Relaxed structures from a DFT study of these cases:
- Mo(CO)6 adsorbed on a full inhibitor layer of methanethiol (bound by MeSH → CH3S* + ½ H2; 7.8 per nm²) on bare Mo(110)
- the reaction Mo(CO)6 → Mo(CO)5* + CO* at a full inhibitor layer of methanethiol (bound by MeSH → CH3S* + ½ H2; 7.8 per nm²) on bare Mo(110)
- the reaction [CH3S]* + Mo(CO)6 → [CH3S]Mo(CO)5* + CO at a full inhibitor layer of methanethiol (bound by MeSH → CH3S* + ½ H2; 7.8 per nm²) on bare Mo(110)
- Mo(CO)6 adsorbed on a full inhibitor layer of methanethiol (bound by MeSH → CH3S* + ½ H2; 7.8 per nm²), less one molecule per cell, on bare Mo(110)
- the reaction [CH3S]* + Mo(CO)6 → [CH3S]Mo(CO)5* + CO at a full inhibitor layer of methanethiol (bound by MeSH → CH3S* + ½ H2; 7.8 per nm²), less one molecule per cell, on bare Mo(110)
- the reaction Mo(CO)6 → Mo(CO)5* + CO* at a full inhibitor layer of methanethiol (bound by MeSH → CH3S* + ½ H2; 7.8 per nm²), less one molecule per cell, on bare Mo(110)

They can include metastable forms and reference structures, such as a clean host or a free molecule. Learned potentials proposed many of the starting structures, and made any amorphous part.

A slab (C18H36Mo89O6S12), relaxed in r2SCAN+rVV10 with the first 44 atoms held:
161
Lattice="12.9631 0 0 -6.1003 11.8623 0 0 0 32.5" pbc="T T F"
Mo 6.482 0 6
Mo 9.15 0.539 6
Mo 11.819 1.078 6
Mo 1.525 1.618 6
Mo 4.194 2.157 6
Mo 6.863 2.696 6
Mo 9.532 3.235 6
Mo -0.762 3.774 6
Mo 1.906 4.314 6
Mo 4.575 4.853 6
Mo 7.244 5.392 6
Mo -3.05 5.931 6
Mo -0.381 6.47 6
Mo 2.288 7.01 6
Mo 4.957 7.549 6
Mo 7.625 8.088 6
Mo -2.669 8.627 6
Mo 0 9.166 6
Mo 2.669 9.706 6
Mo 5.338 10.245 6
Mo -4.957 10.784 6
Mo -2.288 11.323 6
Mo 0 0 8.223
Mo 2.669 0.539 8.223
Mo 5.338 1.078 8.223
Mo 8.007 1.618 8.223
Mo 10.676 2.157 8.223
Mo 0.381 2.696 8.223
Mo 3.05 3.235 8.223
Mo 5.719 3.774 8.223
Mo 8.388 4.314 8.223
Mo -1.906 4.853 8.223
Mo 0.763 5.392 8.223
Mo 3.431 5.931 8.223
Mo 6.1 6.47 8.223
Mo 8.769 7.01 8.223
Mo -1.525 7.549 8.223
Mo 1.144 8.088 8.223
Mo 3.813 8.627 8.223
Mo 6.482 9.166 8.223
Mo -3.813 9.706 8.223
Mo -1.144 10.245 8.223
Mo 1.525 10.784 8.223
Mo 4.194 11.323 8.223
Mo 11.851 1.07 10.433
Mo 1.53 1.606 10.447
Mo 4.174 2.155 10.441
Mo 9.511 3.242 10.413
Mo 1.873 4.319 10.424
Mo 4.597 4.837 10.441
Mo 2.306 6.994 10.439
Mo 7.608 8.089 10.44
Mo -0.016 9.159 10.432
Mo 5.316 10.268 10.416
Mo -4.917 10.767 10.416
Mo 6.512 0.002 10.451
Mo 9.17 0.554 10.5
Mo 6.851 2.655 10.464
Mo -0.76 3.752 10.472
Mo 7.232 5.425 10.469
Mo -3.028 5.936 10.451
Mo -0.376 6.494 10.49
Mo 4.957 7.553 10.466
Mo -2.672 8.59 10.459
Mo 2.667 9.687 10.473
Mo -2.286 11.35 10.465
Mo 0.01 0.008 12.529
Mo 3.023 3.243 12.549
Mo 8.346 4.291 12.519
Mo -1.171 10.219 12.534
Mo 5.687 3.804 12.643
Mo -1.935 4.889 12.601
Mo 0.761 5.353 12.639
Mo 3.37 5.911 12.566
Mo 3.878 8.704 12.621
Mo 6.47 9.175 12.563
Mo -3.826 9.756 12.612
Mo 1.566 10.804 12.614
Mo 10.666 2.207 12.688
Mo 0.356 2.75 12.685
Mo 1.171 8.07 12.741
Mo 4.189 11.288 12.663
Mo 2.659 0.486 12.763
Mo 5.36 1.075 12.77
Mo 8.005 1.642 12.753
Mo 6.088 6.388 12.774
Mo 8.779 7.048 12.771
Mo -1.503 7.572 12.752
S 11.666 0.739 14.348
S 3.773 1.916 14.375
S 9.19 3.026 14.389
S 2.846 7.417 14.362
S 7.183 7.848 14.37
S -0.305 8.947 14.397
S 6.918 0.351 14.459
S -2.613 6.3 14.456
S 0.17 4.168 14.72
S -4.157 10.931 14.725
S 5.388 4.999 14.756
H 2.457 4.426 15.568
H 7.677 5.118 15.601
H -1.881 10.959 15.615
H 5.195 9.731 15.78
C 1.475 4.254 16.008
C 6.715 4.82 16.016
C -2.844 10.591 15.967
C 12.219 1.058 16.061
H -0.528 2.122 16.127
H -2.792 9.508 16.077
H 0.157 0.461 16.2
C 6.878 0.822 16.216
C 3.693 1.868 16.197
C 9.589 2.87 16.166
C 3.064 7.422 16.166
C 7.383 7.963 16.176
C 0.113 8.85 16.175
H 6.465 1.823 16.298
H 10.534 3.391 16.318
H 6.756 3.774 16.314
C -2.34 6.449 16.258
H 4.069 7.038 16.342
H 1.006 9.465 16.324
H 9.683 1.81 16.406
H -1.342 6.055 16.449
H 0.316 7.811 16.423
H 7.677 8.99 16.387
H 2.667 1.628 16.468
H 8.144 7.259 16.498
H 2.951 8.449 16.521
H 7.898 0.777 16.588
H 4.366 1.108 16.574
H 3.975 2.855 16.564
H 1.459 3.329 16.581
H 2.334 6.756 16.616
H -2.416 7.488 16.572
H 6.427 7.742 16.643
H 11.421 0.756 16.735
H 1.211 5.072 16.679
H 6.268 0.097 16.754
H 8.795 3.325 16.754
H 9.883 5.835 16.772
H -0.715 9.234 16.765
C 4.969 9.985 16.821
H 6.459 5.421 16.889
S 3.391 10.873 16.87
H -3.119 11.038 16.923
H 5.788 10.585 17.22
H 4.915 9.071 17.412
O 7.988 2.418 19.064
C 7.785 9.789 19.093
O -0.107 10.431 19.053
C 8.392 1.34 19.159
C 1.003 10.719 19.185
Mo 2.933 11.297 19.411
C 10.954 0.122 19.531
O 12.022 0.548 19.562
C 3.491 9.342 19.667
O 3.769 8.235 19.782
O 7.08 9.329 19.84
C 2.669 11.508 21.364
O 2.53 11.622 22.503

A slab (C17H36Mo89O5S12), relaxed in r2SCAN+rVV10 with the first 44 atoms held:
159
Lattice="12.9631 0 0 -6.1003 11.8623 0 0 0 32.5" pbc="T T F"
Mo 6.482 0 6
Mo 9.15 0.539 6
Mo 11.819 1.078 6
Mo 1.525 1.618 6
Mo 4.194 2.157 6
Mo 6.863 2.696 6
Mo 9.532 3.235 6
Mo -0.762 3.774 6
Mo 1.906 4.314 6
Mo 4.575 4.853 6
Mo 7.244 5.392 6
Mo -3.05 5.931 6
Mo -0.381 6.47 6
Mo 2.288 7.01 6
Mo 4.957 7.549 6
Mo 7.625 8.088 6
Mo -2.669 8.627 6
Mo 0 9.166 6
Mo 2.669 9.706 6
Mo 5.338 10.245 6
Mo -4.957 10.784 6
Mo -2.288 11.323 6
Mo 0 0 8.223
Mo 2.669 0.539 8.223
Mo 5.338 1.078 8.223
Mo 8.007 1.618 8.223
Mo 10.676 2.157 8.223
Mo 0.381 2.696 8.223
Mo 3.05 3.235 8.223
Mo 5.719 3.774 8.223
Mo 8.388 4.314 8.223
Mo -1.906 4.853 8.223
Mo 0.763 5.392 8.223
Mo 3.431 5.931 8.223
Mo 6.1 6.47 8.223
Mo 8.769 7.01 8.223
Mo -1.525 7.549 8.223
Mo 1.144 8.088 8.223
Mo 3.813 8.627 8.223
Mo 6.482 9.166 8.223
Mo -3.813 9.706 8.223
Mo -1.144 10.245 8.223
Mo 1.525 10.784 8.223
Mo 4.194 11.323 8.223
Mo 6.51 0.001 10.45
Mo 11.853 1.076 10.424
Mo 4.17 2.155 10.443
Mo 9.507 3.241 10.412
Mo 1.871 4.315 10.428
Mo 4.595 4.838 10.441
Mo -3.029 5.937 10.443
Mo 2.309 6.996 10.439
Mo 7.609 8.09 10.441
Mo -0.012 9.16 10.435
Mo 5.312 10.27 10.411
Mo -4.917 10.766 10.422
Mo 9.174 0.553 10.501
Mo 1.526 1.607 10.458
Mo 6.849 2.656 10.464
Mo -0.761 3.749 10.481
Mo 7.23 5.425 10.468
Mo -0.372 6.495 10.485
Mo 4.958 7.554 10.469
Mo -2.671 8.59 10.46
Mo 2.669 9.691 10.474
Mo -2.283 11.349 10.466
Mo 8.346 4.291 12.52
Mo -1.165 10.209 12.54
Mo 6.867 11.829 12.502
Mo 3.021 3.241 12.552
Mo 5.681 3.808 12.641
Mo -1.934 4.896 12.58
Mo 0.771 5.365 12.629
Mo 3.365 5.912 12.571
Mo 3.885 8.719 12.611
Mo 6.476 9.178 12.575
Mo -3.821 9.751 12.617
Mo 1.579 10.809 12.601
Mo 10.626 2.219 12.694
Mo 0.323 2.737 12.735
Mo -1.505 7.558 12.749
Mo 1.17 8.077 12.747
Mo 4.21 11.327 12.659
Mo 2.67 0.476 12.761
Mo 5.358 1.072 12.768
Mo 7.992 1.628 12.757
Mo 6.088 6.387 12.767
Mo 8.787 7.038 12.768
S 11.957 1.052 14.336
S 3.775 1.912 14.374
S 9.139 3.012 14.394
S 2.866 7.443 14.359
S 7.202 7.835 14.37
S -0.313 8.93 14.405
S 6.902 0.329 14.463
S -2.611 6.272 14.459
S 0.228 4.263 14.736
S -4.144 10.927 14.734
S 5.383 5.003 14.753
H 2.54 4.468 15.533
H 5.188 9.608 15.483
H 7.666 5.12 15.617
H -1.865 10.963 15.622
C 1.564 4.299 15.99
C 6.701 4.814 16.02
C -2.826 10.589 15.972
C -0.606 1.271 16.102
H -2.767 9.507 16.08
C 6.896 0.826 16.216
C 3.72 1.866 16.197
C 9.59 2.878 16.158
C 3.106 7.473 16.16
C 7.413 7.928 16.176
C 0.145 8.863 16.176
H 0.344 0.76 16.255
H 6.491 1.831 16.289
H -0.524 2.337 16.295
H 10.503 3.459 16.288
H 6.745 3.763 16.301
C -2.308 6.472 16.253
H 4.1 7.064 16.335
H 1.042 9.478 16.289
H 9.754 1.824 16.388
H -1.301 6.097 16.431
H 0.351 7.829 16.439
H 7.696 8.955 16.404
H 2.698 1.631 16.485
H 1.549 3.362 16.542
H 8.185 7.227 16.477
H -2.391 7.518 16.541
H 3.027 8.512 16.489
C 5.089 10.013 16.494
H 7.92 0.78 16.577
H 4.396 1.105 16.565
H 4.009 2.853 16.557
H 2.361 6.842 16.635
H 6.465 7.684 16.647
S 3.536 10.939 16.605
H 11.556 0.812 16.681
H 1.329 5.105 16.686
H 5.961 10.639 16.697
H 6.287 0.115 16.773
H 8.785 3.285 16.764
H 9.935 5.862 16.799
H -0.668 9.261 16.779
H 6.436 5.4 16.899
H -3.099 11.037 16.928
H 5.092 9.198 17.216
O 0.058 10.557 19.001
C 8.789 1.281 19.143
C 1.191 10.765 19.056
O 8.469 2.388 19.177
Mo 3.17 11.17 19.201
O 12.386 0.016 19.334
C 3.534 9.163 19.336
C 5.169 11.616 19.3
O 3.699 8.029 19.422
C 3.006 11.258 21.171
O 2.919 11.302 22.319

A slab (C17H33Mo89O6S11), relaxed in r2SCAN+rVV10 with the first 44 atoms held:
156
Lattice="12.9631 0 0 -6.1003 11.8623 0 0 0 30" pbc="T T F"
Mo 6.482 0 6
Mo 9.15 0.539 6
Mo 11.819 1.078 6
Mo 1.525 1.618 6
Mo 4.194 2.157 6
Mo 6.863 2.696 6
Mo 9.532 3.235 6
Mo -0.762 3.774 6
Mo 1.906 4.314 6
Mo 4.575 4.853 6
Mo 7.244 5.392 6
Mo -3.05 5.931 6
Mo -0.381 6.47 6
Mo 2.288 7.01 6
Mo 4.957 7.549 6
Mo 7.625 8.088 6
Mo -2.669 8.627 6
Mo 0 9.166 6
Mo 2.669 9.706 6
Mo 5.338 10.245 6
Mo -4.957 10.784 6
Mo -2.288 11.323 6
Mo 0 0 8.223
Mo 2.669 0.539 8.223
Mo 5.338 1.078 8.223
Mo 8.007 1.618 8.223
Mo 10.676 2.157 8.223
Mo 0.381 2.696 8.223
Mo 3.05 3.235 8.223
Mo 5.719 3.774 8.223
Mo 8.388 4.314 8.223
Mo -1.906 4.853 8.223
Mo 0.763 5.392 8.223
Mo 3.431 5.931 8.223
Mo 6.1 6.47 8.223
Mo 8.769 7.01 8.223
Mo -1.525 7.549 8.223
Mo 1.144 8.088 8.223
Mo 3.813 8.627 8.223
Mo 6.482 9.166 8.223
Mo -3.813 9.706 8.223
Mo -1.144 10.245 8.223
Mo 1.525 10.784 8.223
Mo 4.194 11.323 8.223
Mo 11.839 1.065 10.436
Mo 4.182 2.162 10.437
Mo 9.519 3.232 10.429
Mo 1.885 4.337 10.414
Mo 4.614 4.844 10.427
Mo 7.223 5.408 10.432
Mo -3.002 5.922 10.441
Mo 2.317 7.003 10.433
Mo 4.961 7.54 10.442
Mo 7.623 8.077 10.443
Mo -2.668 8.606 10.445
Mo -0.027 9.167 10.423
Mo 5.303 10.251 10.421
Mo 6.499 0.001 10.454
Mo 9.154 0.564 10.487
Mo 1.528 1.617 10.46
Mo 6.857 2.66 10.468
Mo -0.763 3.747 10.477
Mo -0.375 6.479 10.519
Mo 2.664 9.688 10.476
Mo -4.928 10.767 10.455
Mo -2.307 11.35 10.478
Mo 3.036 3.244 12.54
Mo 8.366 4.338 12.517
Mo 3.443 5.969 12.529
Mo 8.77 7.01 12.549
Mo 6.428 9.174 12.542
Mo -1.196 10.191 12.518
Mo 0.451 2.763 12.634
Mo 5.705 3.851 12.629
Mo 0.74 5.339 12.648
Mo 1.5 10.82 12.598
Mo 4.19 11.278 12.648
Mo 6.809 11.855 12.558
Mo 8.03 1.645 12.746
Mo 10.714 2.134 12.727
Mo -1.913 4.881 12.696
Mo 1.134 8.125 12.689
Mo 3.79 8.695 12.689
Mo -3.884 9.715 12.707
Mo 2.687 0.47 12.777
Mo 5.36 1.121 12.772
Mo 6.112 6.466 12.779
Mo -1.555 7.503 12.816
S 2.091 6.606 14.347
S 7.489 7.945 14.32
S -0.6 1.457 14.371
S 3.778 1.967 14.361
S 9.236 3.06 14.354
S -0.304 9.005 14.384
S 6.934 0.381 14.468
S 5.421 5.083 14.741
S -2.316 6.154 14.767
S 3.69 10.062 14.764
S -4.093 11.016 14.788
H 6.017 10.27 15.499
H 7.716 5.184 15.604
H -1.8 11.112 15.598
H -0.073 6.146 15.728
C 5.096 9.877 15.933
C 6.756 4.828 15.98
C -2.731 10.696 15.981
C 9.636 2.975 16.14
O 1.438 3.919 16.064
C -1.08 6.074 16.133
C 2.628 6.843 16.086
C 7.754 7.968 16.14
C 0.28 9.18 16.118
H -2.627 9.616 16.086
H 1.237 9.699 16.066
C -0.469 1.351 16.191
C 3.864 2.027 16.185
H 6.809 3.756 16.164
H 3.466 6.162 16.238
H 2.941 7.881 16.187
H 5.213 8.818 16.153
C 7.196 0.697 16.255
H 10.549 3.549 16.272
H 8.66 7.391 16.329
H 0.521 0.941 16.395
H 9.793 1.935 16.411
H 7.874 9.01 16.432
H 8.192 0.325 16.493
H 4.638 1.352 16.537
H 7.116 1.762 16.459
H 4.094 3.06 16.452
H 11.728 0.67 16.556
H 2.893 1.726 16.57
H -0.59 2.339 16.627
H 6.894 7.523 16.632
H 0.405 8.197 16.556
H 8.832 3.417 16.723
H -1.195 5.119 16.651
H -0.456 9.749 16.683
H 6.452 0.139 16.823
H 1.806 6.617 16.762
H -1.286 6.882 16.836
H 6.488 5.337 16.907
H 4.847 10.411 16.853
H -2.99 11.139 16.946
C 1.368 3.975 17.202
O 4.408 4.852 19.093
O 11.183 3.258 19.215
C -0.669 3.527 19.241
C 3.308 4.551 19.178
C 0.791 6.012 19.248
O 2.087 0.924 19.269
C 1.818 2.035 19.273
Mo 1.322 4.027 19.254
O 0.483 7.114 19.255
C 1.351 4.044 21.311
O 1.379 4.053 22.452

A slab (C17H33Mo89O6S11), relaxed in r2SCAN+rVV10 with the first 44 atoms held:
156
Lattice="12.9631 0 0 -6.1003 11.8623 0 0 0 30" pbc="T T F"
Mo 6.482 0 6
Mo 9.15 0.539 6
Mo 11.819 1.078 6
Mo 1.525 1.618 6
Mo 4.194 2.157 6
Mo 6.863 2.696 6
Mo 9.532 3.235 6
Mo -0.762 3.774 6
Mo 1.906 4.314 6
Mo 4.575 4.853 6
Mo 7.244 5.392 6
Mo -3.05 5.931 6
Mo -0.381 6.47 6
Mo 2.288 7.01 6
Mo 4.957 7.549 6
Mo 7.625 8.088 6
Mo -2.669 8.627 6
Mo 0 9.166 6
Mo 2.669 9.706 6
Mo 5.338 10.245 6
Mo -4.957 10.784 6
Mo -2.288 11.323 6
Mo 0 0 8.223
Mo 2.669 0.539 8.223
Mo 5.338 1.078 8.223
Mo 8.007 1.618 8.223
Mo 10.676 2.157 8.223
Mo 0.381 2.696 8.223
Mo 3.05 3.235 8.223
Mo 5.719 3.774 8.223
Mo 8.388 4.314 8.223
Mo -1.906 4.853 8.223
Mo 0.763 5.392 8.223
Mo 3.431 5.931 8.223
Mo 6.1 6.47 8.223
Mo 8.769 7.01 8.223
Mo -1.525 7.549 8.223
Mo 1.144 8.088 8.223
Mo 3.813 8.627 8.223
Mo 6.482 9.166 8.223
Mo -3.813 9.706 8.223
Mo -1.144 10.245 8.223
Mo 1.525 10.784 8.223
Mo 4.194 11.323 8.223
Mo 11.833 1.058 10.425
Mo 4.181 2.162 10.436
Mo 9.521 3.231 10.435
Mo 1.887 4.339 10.411
Mo 4.616 4.845 10.434
Mo 7.223 5.405 10.436
Mo -3 5.92 10.44
Mo 2.318 7.003 10.437
Mo 4.967 7.541 10.44
Mo 7.628 8.079 10.44
Mo -2.667 8.608 10.448
Mo -0.025 9.165 10.429
Mo 5.303 10.253 10.414
Mo 9.149 0.562 10.484
Mo 1.524 1.617 10.461
Mo 6.853 2.663 10.473
Mo -0.755 3.741 10.471
Mo -0.375 6.479 10.522
Mo 2.664 9.685 10.474
Mo -4.926 10.773 10.468
Mo -2.306 11.35 10.484
Mo 0.399 11.86 10.457
Mo 3.018 3.237 12.524
Mo 8.367 4.34 12.525
Mo 3.447 5.981 12.535
Mo 8.775 7.008 12.54
Mo 6.438 9.188 12.533
Mo -1.193 10.182 12.524
Mo 0.409 2.709 12.607
Mo 5.703 3.851 12.645
Mo 0.732 5.304 12.637
Mo 1.499 10.81 12.601
Mo 4.195 11.292 12.64
Mo 6.816 11.852 12.569
Mo 10.704 2.162 12.692
Mo -1.92 4.885 12.706
Mo 1.164 8.106 12.701
Mo 3.813 8.699 12.68
Mo -3.884 9.718 12.725
Mo 2.694 0.484 12.79
Mo 5.36 1.121 12.773
Mo 8.037 1.647 12.75
Mo 6.115 6.477 12.78
Mo -1.541 7.5 12.817
S 2.049 6.523 14.347
S 7.514 7.978 14.307
S 3.794 2.011 14.362
S 9.233 3.036 14.365
S -0.287 8.99 14.381
S 6.927 0.38 14.456
S 12.239 1.369 14.453
S 5.483 5.104 14.757
S -2.276 6.136 14.791
S 3.695 10.068 14.753
S -4.074 11.041 14.796
H 6.044 10.257 15.406
H 0.695 3.095 15.5
H 7.8 5.199 15.576
H -1.769 11.126 15.578
H -0.01 6.061 15.677
C 0.168 2.204 15.847
C 5.105 10.081 15.93
C 6.841 4.87 15.976
C -2.705 10.748 15.987
C 9.618 2.826 16.149
C -0.997 5.907 16.102
C 2.586 6.69 16.094
C 7.729 8.027 16.128
C 0.264 9.098 16.127
H 1.228 9.61 16.115
H -2.624 9.671 16.142
H 0.867 1.459 16.225
C 3.883 2.18 16.178
H 6.885 3.805 16.197
H 3.371 5.948 16.236
H 2.982 7.699 16.213
C 7.078 0.684 16.256
H 10.05 1.835 16.278
H 4.325 3.16 16.367
H 10.334 3.603 16.404
H 8.609 7.427 16.357
H 7.871 9.07 16.408
H 8.092 0.412 16.544
H 6.876 1.733 16.465
H -1.056 4.885 16.476
H 0.37 8.095 16.523
H 5.13 9.123 16.45
H 4.491 1.384 16.597
H 2.87 2.14 16.569
H -0.559 2.467 16.613
H 6.836 7.619 16.593
H 8.716 2.949 16.743
H -0.476 9.649 16.704
H 4.933 10.884 16.65
H 6.362 0.049 16.776
H 1.745 6.513 16.762
H 6.597 5.417 16.888
H -1.196 6.603 16.92
H -2.948 11.239 16.932
O 1.583 3.948 18.09
O 5.064 7.043 18.364
C 2.021 4.67 18.862
C 4.227 6.638 19.031
O 0.789 8.238 19.273
C 1.497 7.417 19.638
Mo 2.766 5.94 20.29
C 4.048 4.456 20.905
O 4.764 3.628 21.233
C 1.329 5.261 21.594
C 3.482 7.191 21.757
O 0.534 4.884 22.323
O 3.876 7.883 22.575

A slab (C17H33Mo89O6S11), relaxed in r2SCAN+rVV10 with the first 44 atoms held:
156
Lattice="12.9631 0 0 -6.1003 11.8623 0 0 0 30" pbc="T T F"
Mo 6.482 0 6
Mo 9.15 0.539 6
Mo 11.819 1.078 6
Mo 1.525 1.618 6
Mo 4.194 2.157 6
Mo 6.863 2.696 6
Mo 9.532 3.235 6
Mo -0.762 3.774 6
Mo 1.906 4.314 6
Mo 4.575 4.853 6
Mo 7.244 5.392 6
Mo -3.05 5.931 6
Mo -0.381 6.47 6
Mo 2.288 7.01 6
Mo 4.957 7.549 6
Mo 7.625 8.088 6
Mo -2.669 8.627 6
Mo 0 9.166 6
Mo 2.669 9.706 6
Mo 5.338 10.245 6
Mo -4.957 10.784 6
Mo -2.288 11.323 6
Mo 0 0 8.223
Mo 2.669 0.539 8.223
Mo 5.338 1.078 8.223
Mo 8.007 1.618 8.223
Mo 10.676 2.157 8.223
Mo 0.381 2.696 8.223
Mo 3.05 3.235 8.223
Mo 5.719 3.774 8.223
Mo 8.388 4.314 8.223
Mo -1.906 4.853 8.223
Mo 0.763 5.392 8.223
Mo 3.431 5.931 8.223
Mo 6.1 6.47 8.223
Mo 8.769 7.01 8.223
Mo -1.525 7.549 8.223
Mo 1.144 8.088 8.223
Mo 3.813 8.627 8.223
Mo 6.482 9.166 8.223
Mo -3.813 9.706 8.223
Mo -1.144 10.245 8.223
Mo 1.525 10.784 8.223
Mo 4.194 11.323 8.223
Mo 6.487 0.033 10.423
Mo 11.825 1.047 10.396
Mo 4.157 2.133 10.412
Mo 9.543 3.247 10.427
Mo 1.898 4.299 10.444
Mo 4.576 4.872 10.446
Mo 7.215 5.427 10.407
Mo 4.973 7.567 10.377
Mo 7.59 8.093 10.435
Mo -2.641 8.601 10.431
Mo 2.647 9.686 10.435
Mo -4.928 10.782 10.41
Mo 9.149 0.541 10.5
Mo 1.501 1.585 10.467
Mo 6.861 2.704 10.485
Mo -0.76 3.781 10.493
Mo 9.897 5.946 10.476
Mo 2.257 6.986 10.484
Mo 0.006 9.17 10.503
Mo 5.342 10.272 10.467
Mo -2.271 11.362 10.46
Mo -0.375 6.492 10.556
Mo 3.023 3.208 12.548
Mo 5.597 3.698 12.549
Mo 3.514 5.999 12.546
Mo 3.815 8.553 12.496
Mo -3.796 9.702 12.503
Mo 8.081 1.758 12.635
Mo 10.817 1.921 12.625
Mo 0.372 2.666 12.594
Mo 8.806 7.045 12.603
Mo 6.519 9.157 12.592
Mo -1.165 10.247 12.561
Mo 1.538 10.901 12.647
Mo 8.171 4.508 12.655
Mo -1.934 4.754 12.661
Mo 4.137 11.166 12.708
Mo 6.847 11.847 12.74
Mo 2.678 0.57 12.767
Mo 5.328 1.089 12.784
Mo 6.084 6.514 12.791
Mo -1.611 7.558 12.812
Mo 0.844 5.359 12.878
Mo 1.144 8.123 13.092
S 9.581 3.315 14.097
C -0.384 4.297 14.088
S 2.686 9.589 14.339
S -4.591 10.958 14.349
S 7.023 0.615 14.406
S 2.698 4.655 14.395
S 6.583 4.839 14.429
S 11.372 0.504 14.466
S -0.589 9.019 14.519
C 0.86 6.676 14.568
S 3.872 1.546 14.697
S -3.024 6.763 14.737
S 6.505 8.029 14.697
O -0.531 3.905 15.265
H 4.369 5.837 15.596
H 4.246 7.866 15.599
H -3.031 9.019 15.615
H -1.971 11.212 15.736
O 0.743 6.468 15.766
C 9.615 3.475 15.9
C 3.546 5.211 15.912
C -3.416 8.066 15.967
H 8.462 8.118 16.024
C 5.203 8.23 15.961
C 3.958 0.36 16.101
H 9.496 4.536 16.099
C 2.625 9.963 16.14
C -4.997 10.929 16.129
C 7.135 0.98 16.199
H 10.59 3.162 16.25
C 6.874 5.087 16.222
H 5.125 9.292 16.19
H 7.08 10.308 16.229
C 11.356 0.724 16.282
H 8.811 2.896 16.336
H 7.719 5.765 16.325
C -0.549 8.808 16.344
H 1.66 10.411 16.339
H 6.659 1.946 16.366
H 3.898 4.312 16.418
H 3.424 10.659 16.381
H 0.925 0.086 16.463
H 8.186 1.002 16.474
H 12.069 1.509 16.532
H 2.84 5.756 16.536
H 10.356 1.029 16.579
H -0.99 7.852 16.602
H 3.03 0.447 16.652
H 7.09 4.129 16.686
H 5.984 5.517 16.67
H 0.486 8.803 16.661
H 2.738 9.036 16.699
H -4.174 10.482 16.678
H 6.627 0.208 16.77
H 4.752 0.686 16.764
H -1.1 9.633 16.791
H 5.519 11.653 16.773
H 5.504 7.693 16.863
H -3.005 7.797 16.934
Mo 0.067 4.778 17.21
C 1.59 3.457 17.329
O 2.309 2.598 17.622
C -1.687 5.641 17.732
O -2.671 5.923 18.276
C -0.677 3.433 18.371
C 0.821 5.693 18.759
O -1.148 2.616 19.055
O 1.3 6.253 19.653
